Relaxed structures: Co(0001) on ZnGa2O4(001) (spinel structure)

The metal film is strained to fit the substrate, and the learned potential PET-MAD placed it. DFT then relaxed the substrate's upper half and the film's two nearest planes, with the rest of the film rigid.

The substrate's slab alone (32 Ga, 64 O and 16 Zn atoms), relaxed in r2SCAN+rVV10:
112
Lattice="5.8736 5.8736 0 -11.7472 11.7472 0 0 0 25.9731" pbc="T T F"
O 2.925 5.505 5.52
Zn 2.903 7.26 5.5
O -2.948 11.378 5.52
Zn -2.971 13.133 5.5
O -0.064 3.116 5.792
O 0.06 5.662 5.837
O -5.938 8.989 5.792
O 0.049 8.982 5.816
O -5.813 11.536 5.837
O -0.075 11.529 5.812
O -5.825 14.856 5.816
O -5.949 17.402 5.812
O -2.947 3.091 5.965
O 2.936 3.104 6.032
Ga 1.412 4.307 5.982
Ga -1.386 4.456 6.042
O -2.939 5.584 6.001
O -8.821 8.965 5.965
O -2.938 8.977 6.032
Ga -4.461 10.181 5.982
Ga -1.425 10.181 5.978
Ga -7.26 10.33 6.042
Ga 1.374 10.328 6.044
O -8.813 11.458 6.001
Ga -7.298 16.054 5.978
Ga -4.499 16.202 6.044
Zn -0.024 1.449 6.78
Zn -5.898 7.323 6.78
Zn -0.017 7.323 6.826
Zn -5.89 13.197 6.826
O 1.624 4.416 7.949
Ga -2.933 5.865 7.937
Ga -2.932 8.774 7.93
O -4.25 10.29 7.949
Ga -8.807 11.738 7.937
Ga -8.805 14.648 7.93
O -4.261 4.379 7.982
O -1.622 4.367 7.987
O 4.241 4.427 7.955
O -4.289 7.319 7.998
O -7.495 10.241 7.987
O -10.135 10.252 7.982
O -1.633 10.301 7.955
O -10.163 13.192 7.998
O -1.61 7.319 8.068
O 1.628 7.296 8.074
O 4.234 7.297 8.084
Ga 2.927 8.798 8.084
O -7.484 13.192 8.068
O -4.246 13.169 8.074
O -1.64 13.171 8.084
Ga -2.947 14.672 8.084
Ga 2.926 5.813 8.22
Ga -2.947 11.687 8.22
Zn 0 4.405 9.057
Zn -5.874 10.279 9.057
Zn 0 10.279 9.057
Zn -5.874 16.152 9.057
Ga 1.423 1.459 9.937
Ga -4.448 7.332 9.943
O -2.956 6.034 10.04
Ga -1.457 7.332 9.996
O -2.956 8.637 10.03
O 2.922 8.67 10.041
O -8.833 11.909 10.041
Ga -7.334 13.206 10
O -8.832 14.512 10.029
O -2.952 14.543 10.042
O 0.002 0.151 10.135
O 0.013 2.778 10.13
O -5.874 6.024 10.132
O -0.018 6.022 10.137
O 2.922 5.989 10.111
O -5.863 8.652 10.128
O -0.029 8.654 10.132
O -5.892 11.895 10.137
O -2.952 11.863 10.112
O -5.903 14.527 10.131
Ga 1.474 7.346 10.173
Ga 4.376 7.347 10.169
Ga -4.401 13.219 10.173
Ga -1.497 13.221 10.168
Zn -2.948 4.388 11.278
Zn 2.924 4.38 11.325
Zn -8.824 10.261 11.279
Zn -2.949 10.254 11.325
O -1.271 1.469 12.084
Ga -0.092 2.998 12.086
Ga 0.072 5.794 12.081
Ga 5.782 5.802 12.083
O -7.139 7.341 12.088
O 1.232 7.341 12.099
Ga -5.964 8.872 12.083
Ga 0.073 8.88 12.085
Ga -5.806 11.668 12.08
Ga -0.09 11.675 12.078
O -4.648 13.215 12.103
Ga -5.805 14.754 12.082
O -1.23 7.332 12.245
O -7.114 13.206 12.232
O 1.18 1.457 12.299
O 1.26 4.33 12.306
O -1.286 4.463 12.279
O -4.684 7.332 12.27
O -4.614 10.203 12.307
O -1.281 10.206 12.304
O -7.162 10.338 12.278
O 1.265 10.338 12.28
O -7.153 16.082 12.303
O -4.607 16.213 12.281
Zn -2.954 7.301 12.566
Zn -8.835 13.172 12.569

The substrate's slab alone (32 Ga, 64 O and 16 Zn atoms), relaxed in r2SCAN+rVV10:
112
Lattice="5.8736 5.8736 0 -11.7472 11.7472 0 0 0 25.9731" pbc="T T F"
O 2.925 5.505 5.52
Zn 2.903 7.26 5.5
O -2.948 11.378 5.52
Zn -2.971 13.133 5.5
O -0.064 3.116 5.792
O 0.06 5.662 5.837
O -5.938 8.989 5.792
O 0.049 8.982 5.816
O -5.813 11.536 5.837
O -0.075 11.529 5.812
O -5.825 14.856 5.816
O -5.949 17.402 5.812
O -2.947 3.091 5.965
O 2.936 3.104 6.032
Ga 1.412 4.307 5.982
Ga -1.386 4.456 6.042
O -2.939 5.584 6.001
O -8.821 8.965 5.965
O -2.938 8.977 6.032
Ga -4.461 10.181 5.982
Ga -1.425 10.181 5.978
Ga -7.26 10.33 6.042
Ga 1.374 10.328 6.044
O -8.813 11.458 6.001
Ga -7.298 16.054 5.978
Ga -4.499 16.202 6.044
Zn -0.024 1.449 6.78
Zn -5.898 7.323 6.78
Zn -0.017 7.323 6.826
Zn -5.89 13.197 6.826
O 1.624 4.416 7.949
Ga -2.933 5.865 7.937
Ga -2.932 8.774 7.93
O -4.25 10.29 7.949
Ga -8.807 11.738 7.937
Ga -8.805 14.648 7.93
O -4.261 4.379 7.982
O -1.622 4.367 7.987
O 4.241 4.427 7.955
O -4.289 7.319 7.998
O -7.495 10.241 7.987
O -10.135 10.252 7.982
O -1.633 10.301 7.955
O -10.163 13.192 7.998
O -1.61 7.319 8.068
O 1.628 7.296 8.074
O 4.234 7.297 8.084
Ga 2.927 8.798 8.084
O -7.484 13.192 8.068
O -4.246 13.169 8.074
O -1.64 13.171 8.084
Ga -2.947 14.672 8.084
Ga 2.926 5.813 8.22
Ga -2.947 11.687 8.22
Zn 0 4.405 9.057
Zn -5.874 10.279 9.057
Zn 0 10.279 9.057
Zn -5.874 16.152 9.057
Ga 1.408 1.458 9.888
Ga -4.466 7.332 9.888
O -2.983 6.033 10.035
Ga -1.482 7.332 10.025
O -2.982 8.639 10.025
O 2.913 8.669 10.041
O -8.857 11.906 10.035
Ga -7.355 13.205 10.025
O -8.856 14.512 10.025
O -2.96 14.543 10.041
O -0.027 6.018 10.128
O 2.913 5.989 10.11
O -0.038 8.656 10.123
O -5.9 11.892 10.128
O -2.96 11.863 10.11
O -5.912 14.53 10.123
O 0.011 0.156 10.162
O 0.023 2.772 10.156
O -5.862 6.029 10.162
Ga 1.459 7.345 10.172
Ga 4.369 7.347 10.179
O -5.851 8.645 10.156
Ga -4.414 13.219 10.172
Ga -1.505 13.22 10.179
Zn -2.956 4.388 11.283
Zn 2.917 4.381 11.328
Zn -8.829 10.262 11.283
Zn -2.956 10.255 11.328
O -1.302 1.468 12.076
Ga -0.098 2.98 12.132
Ga 0.049 5.779 12.065
Ga 5.775 5.818 12.128
O -7.176 7.341 12.076
O -1.316 7.332 12.142
O 1.178 7.34 12.107
Ga -5.971 8.853 12.132
Ga 0.05 8.893 12.067
Ga -5.824 11.653 12.065
Ga -0.098 11.692 12.128
O -7.19 13.205 12.142
O -4.695 13.213 12.107
Ga -5.823 14.766 12.067
O 1.25 4.33 12.296
O -1.296 4.454 12.293
O -4.623 10.203 12.296
O -1.29 10.215 12.316
O -7.17 10.327 12.293
O 1.257 10.339 12.272
O -7.163 16.088 12.316
O -4.616 16.213 12.272
O 1.097 1.456 12.596
O -4.776 7.33 12.596
Zn -3.021 7.306 12.61
Zn -8.894 13.18 12.61

The strained film alone (112 Co atoms), relaxed in r2SCAN+rVV10:
112
Lattice="5.8736 5.8736 0 -11.7472 11.7472 0 0 0 25.9731" pbc="T T F"
Co -0.361 2.088 14.823
Co 1.947 2.717 14.823
Co -2.039 3.766 14.823
Co 0.269 4.395 14.823
Co 2.576 5.025 14.823
Co -3.717 5.444 14.823
Co 4.884 5.654 14.823
Co -1.41 6.074 14.823
Co 0.898 6.703 14.823
Co -5.395 7.122 14.823
Co 3.205 7.332 14.823
Co -3.088 7.752 14.823
Co -0.78 8.381 14.823
Co -7.073 8.801 14.823
Co 1.527 9.011 14.823
Co -4.766 9.43 14.823
Co -2.458 10.059 14.823
Co -8.752 10.479 14.823
Co -0.151 10.689 14.823
Co -6.444 11.108 14.823
Co -4.137 11.738 14.823
Co -10.43 12.157 14.823
Co -1.829 12.367 14.823
Co -8.122 12.786 14.823
Co -5.815 13.416 14.823
Co -3.507 14.045 14.823
Co -7.493 15.094 14.823
Co -5.185 15.723 14.823
Co -0.015 0.755 16.788
Co -1.694 2.433 16.788
Co 0.614 3.062 16.788
Co 2.921 3.691 16.788
Co -3.372 4.111 16.788
Co -1.064 4.74 16.788
Co 1.243 5.369 16.788
Co -5.05 5.789 16.788
Co 3.551 5.999 16.788
Co -2.743 6.418 16.788
Co -0.435 7.048 16.788
Co -6.728 7.467 16.788
Co 1.873 7.677 16.788
Co -4.421 8.097 16.788
Co -2.113 8.726 16.788
Co -8.406 9.145 16.788
Co 0.194 9.355 16.788
Co -6.099 9.775 16.788
Co -3.791 10.404 16.788
Co -10.085 10.824 16.788
Co -1.484 11.033 16.788
Co -7.777 11.453 16.788
Co -5.47 12.082 16.788
Co -3.162 12.711 16.788
Co -9.455 13.131 16.788
Co -7.148 13.76 16.788
Co -4.84 14.39 16.788
Co -6.518 16.068 16.788
Co -0.365 2.084 18.873
Co 1.943 2.713 18.873
Co -2.043 3.762 18.873
Co 0.264 4.391 18.873
Co 2.572 5.021 18.873
Co -3.721 5.44 18.873
Co 4.879 5.65 18.873
Co -1.414 6.069 18.873
Co 0.894 6.699 18.873
Co -5.4 7.118 18.873
Co 3.201 7.328 18.873
Co -3.092 7.748 18.873
Co -0.785 8.377 18.873
Co -7.078 8.796 18.873
Co 1.523 9.006 18.873
Co -4.77 9.426 18.873
Co -2.463 10.055 18.873
Co -8.756 10.475 18.873
Co -0.155 10.685 18.873
Co -6.448 11.104 18.873
Co -4.141 11.733 18.873
Co -10.434 12.153 18.873
Co -1.833 12.363 18.873
Co -8.127 12.782 18.873
Co -5.819 13.411 18.873
Co -3.512 14.041 18.873
Co -7.497 15.09 18.873
Co -5.19 15.719 18.873
Co -0.015 0.755 20.877
Co -1.694 2.433 20.877
Co 0.614 3.063 20.877
Co 2.921 3.692 20.877
Co -3.372 4.112 20.877
Co -1.064 4.741 20.877
Co 1.243 5.37 20.877
Co -5.05 5.79 20.877
Co 3.551 6 20.877
Co -2.742 6.419 20.877
Co -0.435 7.048 20.877
Co -6.728 7.468 20.877
Co 1.873 7.678 20.877
Co -4.421 8.097 20.877
Co -2.113 8.727 20.877
Co -8.406 9.146 20.877
Co 0.194 9.356 20.877
Co -6.099 9.775 20.877
Co -3.791 10.405 20.877
Co -10.084 10.824 20.877
Co -1.484 11.034 20.877
Co -7.777 11.454 20.877
Co -5.469 12.083 20.877
Co -3.162 12.712 20.877
Co -9.455 13.132 20.877
Co -7.148 13.761 20.877
Co -4.84 14.39 20.877
Co -6.518 16.069 20.877
